Relaxed structures: I-42d CdSiAs2(110) on P21/c La2Si2O7(001)

2 cells of CdSiAs2(110) on 2 of La2Si2O7(001), with [1-10] along [010]; the film is strained by +4.8% and −0.6% in the plane and −0.8% along its normal. The learned potential PET-MAD placed the film on the substrate, for up to three pairs of terminations. DFT then relaxed up to 6 Å on each side of the interface, with the rest of the substrate held and the rest of the film rigid, and the same atoms of each slab alone.

The interface (44 As, 22 Cd, 24 La, 84 O and 46 Si atoms), relaxed in r2SCAN+rVV10:
220
Lattice="0 8.7458 0 -10.8486 0 0 0 0 57.6" pbc="T T F"
O -5.429 4.089 7.252
O -0.005 4.089 7.252
O -8.108 3.845 7.421
O -2.684 3.845 7.421
La -9.354 5.597 7.502
La -3.929 5.597 7.502
Si -6.742 4.247 8.15
Si -1.318 4.247 8.15
O -6.934 5.895 8.387
O -1.51 5.895 8.387
O -9.63 6.728 9.549
O -4.206 6.728 9.549
O -6.558 3.49 9.584
O -1.134 3.49 9.584
O -10.778 1.001 9.838
O -5.353 1.001 9.838
La -6.665 7.782 9.785
La -1.241 7.782 9.785
O -7.841 1.152 10.172
O -2.416 1.152 10.172
Si -6.502 2.062 10.356
Si -1.078 2.062 10.356
Si -9.448 6.577 11.155
Si -4.023 6.577 11.155
O -9.46 5.036 11.628
O -4.035 5.036 11.628
O -8.095 7.328 11.646
O -2.671 7.328 11.646
O -10.709 7.409 11.791
O -5.285 7.409 11.791
La -9.436 0.993 11.899
La -4.012 0.993 11.899
O -6.162 2.287 11.932
O -0.738 2.287 11.932
O -8.884 2.873 13.069
O -3.459 2.873 13.069
Si -9.274 4.435 13.133
Si -3.849 4.435 13.133
La -6.647 7.076 13.82
La -1.223 7.076 13.82
O -8.04 5.109 13.947
O -2.616 5.109 13.947
O -10.63 4.668 14.014
O -5.206 4.668 14.014
O -8.121 0.295 14.11
O -2.697 0.295 14.11
O -10.71 0.736 14.177
O -5.286 0.736 14.177
La -6.679 2.703 14.304
La -1.255 2.703 14.304
Si -9.477 0.062 14.991
Si -4.053 0.062 14.991
O -9.867 7.246 15.055
O -4.443 7.246 15.055
O -7.069 6.428 16.119
O -1.645 6.428 16.119
La -9.354 5.317 16.175
La -3.93 5.317 16.175
O -8.078 3.097 16.31
O -2.654 3.097 16.31
O -9.307 0.685 16.484
O -3.883 0.685 16.484
O -10.667 3.019 16.566
O -5.243 3.019 16.566
Si -9.303 2.225 16.99
Si -3.879 2.225 16.99
Si -6.782 6.52 17.702
Si -1.358 6.52 17.702
O -10.842 5.727 18.126
O -5.418 5.727 18.126
O -6.779 8.061 18.208
O -1.354 8.061 18.208
O -8.007 5.648 18.382
O -2.583 5.648 18.382
La -6.731 3.428 18.518
La -1.307 3.428 18.518
O -9.017 2.318 18.573
O -3.592 2.318 18.573
O -6.218 1.5 19.638
O -0.794 1.5 19.638
Si -6.608 8.684 19.701
Si -1.184 8.684 19.701
La -9.406 6.043 20.389
La -3.982 6.043 20.389
O -10.799 8.01 20.516
O -5.375 8.01 20.516
O -7.965 8.451 20.582
O -2.54 8.451 20.582
O -8.045 3.637 20.745
O -2.621 3.637 20.745
O -5.456 4.078 20.679
O -0.031 4.078 20.679
La -9.438 1.67 20.872
La -4.014 1.67 20.872
Si -6.81 4.322 21.555
Si -1.388 4.32 21.554
O -7.218 5.874 21.583
O -1.775 5.877 21.599
O -4.501 6.474 22.686
La -6.648 7.776 22.732
O -9.862 6.476 22.779
La -1.201 7.755 22.78
O -5.436 1.33 22.918
O -0.025 1.349 22.943
O -8.07 1.5 23.013
O -2.649 1.433 23.051
O -6.62 3.733 23.079
O -1.233 3.724 23.077
Si -6.697 2.183 23.535
Si -1.303 2.182 23.556
Si -4.145 6.676 24.249
Si -9.485 6.792 24.322
O -2.828 7.603 24.468
O -8.232 7.823 24.461
O -5.318 7.669 24.814
La -4.069 0.912 24.918
La -9.481 1.029 24.901
O -10.707 7.724 24.873
O -4.013 5.228 24.967
O -6.567 1.943 25.146
O -1.191 2.015 25.176
O -9.056 5.469 25.162
O -9.012 3.033 26.139
O -4.017 2.908 26.262
Si -4.263 4.54 26.405
Si -9.51 4.561 26.403
O -0.209 4.737 26.688
O -5.75 4.791 26.955
La -6.847 2.969 27.217
La -1.645 3.2 27.176
O -3.099 4.974 27.459
O -8.598 4.93 27.789
As -5.177 7.661 28.768
As -10.31 2.712 29.271
Si -9.233 4.806 29.342
As -10.618 6.812 29.329
Cd -3.709 5.602 29.474
As -4.749 2.646 29.611
Cd -9.301 0.325 29.869
Si -4.006 0.453 29.901
As -7.553 4.84 31.066
As -2.131 0.368 31.261
Cd -6.138 7.132 31.279
Si -6.239 2.843 31.405
Si -0.82 7.094 31.423
Cd -0.828 2.775 31.475
As -2.175 5.126 31.561
As -7.441 0.771 31.668
As -4.87 3.006 33.335
As -10.244 7.338 33.316
Cd -8.872 4.997 33.401
Si -8.942 0.604 33.492
Cd -3.564 0.649 33.516
Si -3.545 4.981 33.494
As -4.844 6.987 33.618
As -10.231 2.623 33.666
As -7.552 0.425 35.382
As -2.128 4.798 35.382
Cd -6.226 2.787 35.544
Si -0.811 2.798 35.548
Si -6.235 7.171 35.548
Cd -0.802 7.16 35.544
As -2.11 0.79 35.718
As -7.534 5.163 35.718
As -10.248 2.978 37.446
As -4.824 7.351 37.446
Cd -8.94 0.603 37.625
Si -3.522 0.611 37.613
Si -8.947 4.984 37.613
Cd -3.515 4.976 37.625
As -4.836 2.613 37.783
As -10.26 6.986 37.783
As -2.128 0.425 39.52
As -7.552 4.798 39.52
Si -6.235 2.798 39.686
Cd -0.802 2.787 39.682
Cd -6.226 7.16 39.682
Si -0.811 7.171 39.686
As -7.534 0.79 39.856
As -2.11 5.163 39.856
As -4.824 2.978 41.584
As -10.248 7.351 41.584
Si -8.947 0.611 41.751
Cd -3.515 0.603 41.763
Cd -8.94 4.976 41.763
Si -3.522 4.984 41.751
As -10.26 2.613 41.921
As -4.836 6.986 41.921
As -7.552 0.425 43.658
As -2.128 4.798 43.658
Cd -6.226 2.787 43.819
Si -0.811 2.798 43.823
Si -6.235 7.171 43.823
Cd -0.802 7.16 43.819
As -2.11 0.79 43.994
As -7.534 5.163 43.994
As -10.247 2.967 45.728
As -4.822 7.34 45.728
Cd -8.93 0.573 45.9
Si -3.54 0.621 45.869
Cd -3.506 4.946 45.9
Si -8.964 4.994 45.869
As -4.867 2.614 46.061
As -10.291 6.987 46.061
As -2.148 0.441 47.76
As -7.573 4.814 47.76
Cd -0.747 2.726 48.021
Si -6.264 2.81 47.993
Cd -6.172 7.099 48.021
Si -0.839 7.183 47.993
As -7.523 0.75 48.175
As -2.099 5.123 48.175
Cd -3.986 0.533 49.641
Si -9.396 0.799 49.565
Cd -9.41 4.906 49.641
Si -3.971 5.172 49.565
As -5.071 3.089 50.014
As -10.496 7.462 50.014
As -10.461 2.577 50.463
As -5.037 6.949 50.463

The strained slab of I-42d CdSiAs2(110) alone (44 As, 22 Cd and 22 Si atoms), relaxed in r2SCAN+rVV10:
88
Lattice="0 8.7458 0 -10.8486 0 0 0 0 34.56" pbc="T T F"
As -5.679 2.906 6.488
As -0.255 7.278 6.488
As -0.27 3.441 6.958
As -5.694 7.815 6.96
Cd -10.065 0.869 7.313
Cd -4.641 5.242 7.314
Si -4.602 1.156 7.439
Si -10.027 5.528 7.439
As -2.717 1.103 8.797
As -8.142 5.476 8.797
Cd -6.817 3.062 8.93
Cd -1.393 7.435 8.93
Si -1.459 3.16 8.978
Si -6.884 7.533 8.979
As -8.207 0.773 9.2
As -2.783 5.146 9.2
As -0.062 2.953 10.9
As -5.487 7.326 10.901
Cd -4.149 0.921 11.078
Si -9.594 0.958 11.096
Cd -9.574 5.293 11.079
Si -4.169 5.331 11.096
As -5.467 3.315 11.224
As -0.043 7.688 11.224
As -8.181 1.127 12.977
As -2.757 5.5 12.977
Si -6.864 3.127 13.143
Cd -1.432 3.138 13.139
Cd -6.856 7.511 13.139
Si -1.44 7.5 13.143
As -2.739 0.762 13.313
As -8.164 5.135 13.313
As -5.454 2.947 15.041
As -0.029 7.32 15.041
Cd -9.569 0.949 15.22
Si -4.152 0.941 15.208
Si -9.576 5.314 15.208
Cd -4.145 5.322 15.22
As -0.041 3.312 15.378
As -5.465 7.685 15.378
As -2.757 1.127 17.115
As -8.181 5.5 17.115
Cd -6.856 3.138 17.276
Si -1.44 3.127 17.28
Si -6.864 7.5 17.28
Cd -1.432 7.511 17.276
As -8.164 0.762 17.451
As -2.739 5.135 17.451
As -0.029 2.947 19.179
As -5.454 7.32 19.179
Si -9.576 0.941 19.345
Si -4.152 5.314 19.345
Cd -4.145 0.949 19.358
Cd -9.569 5.322 19.358
As -5.465 3.312 19.515
As -0.041 7.685 19.515
As -8.181 1.127 21.253
As -2.757 5.5 21.253
Si -6.864 3.127 21.418
Cd -1.432 3.138 21.414
Cd -6.856 7.511 21.414
Si -1.44 7.5 21.418
As -2.739 0.762 21.589
As -8.164 5.135 21.589
As -5.452 2.958 23.323
As -0.028 7.331 23.323
Si -4.169 0.931 23.464
Cd -9.56 0.979 23.494
Si -9.593 5.304 23.464
Cd -4.136 5.352 23.494
As -0.072 3.312 23.656
As -5.497 7.684 23.656
As -2.778 1.111 25.355
As -8.202 5.484 25.355
Si -1.469 3.115 25.588
Cd -6.801 3.199 25.616
Si -6.893 7.488 25.588
Cd -1.377 7.572 25.616
As -8.153 0.802 25.77
As -2.728 5.175 25.77
Si -10.025 0.753 27.16
Cd -4.615 1.02 27.236
Si -4.601 5.126 27.16
Cd -10.04 5.392 27.236
As -0.277 2.836 27.608
As -5.701 7.209 27.608
As -5.667 3.349 28.058
As -0.242 7.721 28.058

The interface (44 As, 22 Cd, 24 La, 84 O and 46 Si atoms), relaxed in r2SCAN+rVV10:
220
Lattice="0 8.7458 0 -10.8486 0 0 0 0 56" pbc="T T F"
O -7.35 3.251 6.612
O -1.926 3.251 6.612
La -9.165 2.153 7.149
La -3.741 2.153 7.149
O -10.305 3.92 7.235
O -4.88 3.92 7.235
Si -6.441 4.219 7.554
Si -1.016 4.219 7.554
O -6.798 5.777 7.59
O -1.374 5.777 7.59
O -10.75 1.232 8.823
O -5.326 1.232 8.823
O -9.602 6.981 8.76
O -4.178 6.981 8.76
La -6.532 7.543 8.847
La -1.108 7.543 8.847
O -7.909 1.236 9.057
O -2.484 1.236 9.057
O -6.696 3.617 9.099
O -1.272 3.617 9.099
Si -6.564 2.062 9.524
Si -1.139 2.062 9.524
Si -9.378 6.635 10.303
Si -3.954 6.635 10.303
O -9.434 5.079 10.774
O -4.01 5.079 10.774
O -7.995 7.35 10.806
O -2.571 7.35 10.806
O -10.627 7.448 11.028
O -5.202 7.448 11.028
La -9.385 0.928 11.072
La -3.961 0.928 11.072
O -6.319 1.913 11.109
O -0.895 1.913 11.109
O -8.884 2.873 12.201
O -3.459 2.873 12.201
Si -9.274 4.435 12.265
Si -3.849 4.435 12.265
La -6.647 7.076 12.952
La -1.223 7.076 12.952
O -10.63 4.668 13.145
O -5.206 4.668 13.145
O -8.04 5.109 13.079
O -2.616 5.109 13.079
O -8.121 0.295 13.242
O -2.697 0.295 13.242
O -10.71 0.736 13.308
O -5.286 0.736 13.308
La -6.679 2.703 13.435
La -1.255 2.703 13.435
Si -9.477 0.062 14.122
Si -4.053 0.062 14.122
O -9.867 7.246 14.186
O -4.443 7.246 14.186
La -9.354 5.317 15.306
La -3.93 5.317 15.306
O -7.069 6.428 15.251
O -1.645 6.428 15.251
O -8.078 3.097 15.442
O -2.654 3.097 15.442
O -9.307 0.685 15.616
O -3.883 0.685 15.616
O -10.667 3.019 15.698
O -5.243 3.019 15.698
Si -9.303 2.225 16.122
Si -3.879 2.225 16.122
Si -6.782 6.52 16.833
Si -1.358 6.52 16.833
O -10.842 5.727 17.257
O -5.418 5.727 17.257
O -6.779 8.061 17.34
O -1.354 8.061 17.34
O -8.007 5.648 17.514
O -2.583 5.648 17.514
La -6.731 3.428 17.649
La -1.307 3.428 17.649
O -9.017 2.318 17.705
O -3.592 2.318 17.705
O -6.218 1.5 18.769
O -0.794 1.5 18.769
Si -6.608 8.684 18.833
Si -1.184 8.684 18.833
La -9.406 6.043 19.52
La -3.982 6.043 19.52
O -10.799 8.01 19.647
O -5.375 8.01 19.647
O -7.965 8.451 19.713
O -2.54 8.451 19.713
O -5.456 4.078 19.81
O -0.031 4.078 19.81
O -8.045 3.637 19.876
O -2.621 3.637 19.876
La -9.438 1.67 20.004
La -4.014 1.67 20.004
Si -6.81 4.297 20.704
Si -1.384 4.29 20.709
O -7.172 5.868 20.769
O -1.764 5.857 20.804
O -4.405 6.773 21.837
La -6.715 7.842 21.842
O -5.497 1.292 21.915
O -0.062 1.266 21.928
O -9.741 6.606 21.902
La -1.269 7.824 21.867
O -8.132 1.429 22.155
O -2.691 1.415 22.164
O -6.653 3.672 22.208
O -1.205 3.656 22.205
Si -6.734 2.108 22.666
Si -1.296 2.097 22.672
Si -4.127 6.733 23.413
Si -9.493 6.705 23.483
O -2.845 7.674 23.828
O -8.251 7.727 23.857
O -3.741 5.264 23.98
La -9.595 1.137 24.149
La -4.176 1.163 24.14
O -10.826 7.426 24.083
O -5.417 7.46 24.123
O -6.495 1.735 24.199
O -1.045 1.753 24.211
O -8.935 5.368 24.275
O -3.885 2.995 25.257
O -9.162 2.921 25.362
Si -4.319 4.518 25.361
O -0.332 4.742 25.402
O -5.9 4.847 25.447
Si -9.625 4.425 25.469
La -1.673 6.421 25.645
La -7.035 6.623 25.718
O -3.534 5.353 26.53
O -8.918 5.148 26.832
As -5.839 2.747 27.86
As -10.838 7.468 27.966
As -0.369 3.468 28.293
Si -9.725 5.41 28.306
As -5.521 7.682 28.408
Cd -4.42 4.92 28.551
Cd -9.923 1.159 28.667
Si -4.632 1.125 28.805
As -2.726 1.122 30.146
As -8.174 5.439 30.101
Cd -1.35 7.493 30.229
Cd -6.8 3.114 30.34
Si -6.907 7.462 30.306
Si -1.449 3.178 30.36
As -2.744 5.178 30.536
As -8.152 0.761 30.57
As -5.5 7.314 32.224
As -0.033 2.942 32.253
Si -9.586 0.933 32.431
Cd -4.146 0.899 32.416
Cd -9.556 5.308 32.383
Si -4.159 5.343 32.425
As -5.427 3.311 32.586
As -0.048 7.68 32.556
As -8.177 1.127 34.312
As -2.753 5.499 34.312
Si -6.86 3.127 34.477
Cd -1.427 3.138 34.473
Cd -6.851 7.511 34.473
Si -1.436 7.5 34.477
As -2.735 0.762 34.648
As -8.159 5.135 34.648
As -5.449 2.947 36.376
As -0.025 7.32 36.376
Si -4.147 0.941 36.542
Si -9.572 5.314 36.542
Cd -9.565 0.949 36.554
Cd -4.141 5.322 36.554
As -0.036 3.312 36.712
As -5.461 7.685 36.712
As -2.753 1.127 38.449
As -8.177 5.499 38.449
Cd -6.851 3.138 38.611
Si -1.436 3.127 38.615
Si -6.86 7.5 38.615
Cd -1.427 7.511 38.611
As -8.159 0.762 38.786
As -2.735 5.135 38.786
As -0.025 2.947 40.513
As -5.449 7.32 40.513
Si -9.572 0.941 40.68
Cd -4.141 0.949 40.692
Cd -9.565 5.322 40.692
Si -4.147 5.314 40.68
As -5.461 3.312 40.85
As -0.036 7.685 40.85
As -8.177 1.127 42.587
As -2.753 5.499 42.587
Cd -1.427 3.138 42.749
Cd -6.851 7.511 42.749
Si -6.86 3.127 42.753
Si -1.436 7.5 42.753
As -2.735 0.762 42.924
As -8.159 5.135 42.924
As -5.447 2.957 44.657
As -0.023 7.33 44.657
Si -4.165 0.931 44.798
Cd -9.555 0.979 44.829
Si -9.589 5.304 44.798
Cd -4.131 5.352 44.829
As -0.068 3.311 44.99
As -5.492 7.684 44.99
As -2.773 1.111 46.69
As -8.198 5.483 46.69
Si -1.464 3.115 46.922
Si -6.889 7.488 46.922
Cd -6.797 3.198 46.95
Cd -1.372 7.571 46.95
As -8.148 0.802 47.104
As -2.724 5.175 47.104
Si -10.021 0.753 48.495
Si -4.596 5.126 48.495
Cd -4.611 1.019 48.571
Cd -10.035 5.392 48.571
As -0.272 2.836 48.943
As -5.696 7.208 48.943
As -5.662 3.348 49.392
As -0.238 7.721 49.392
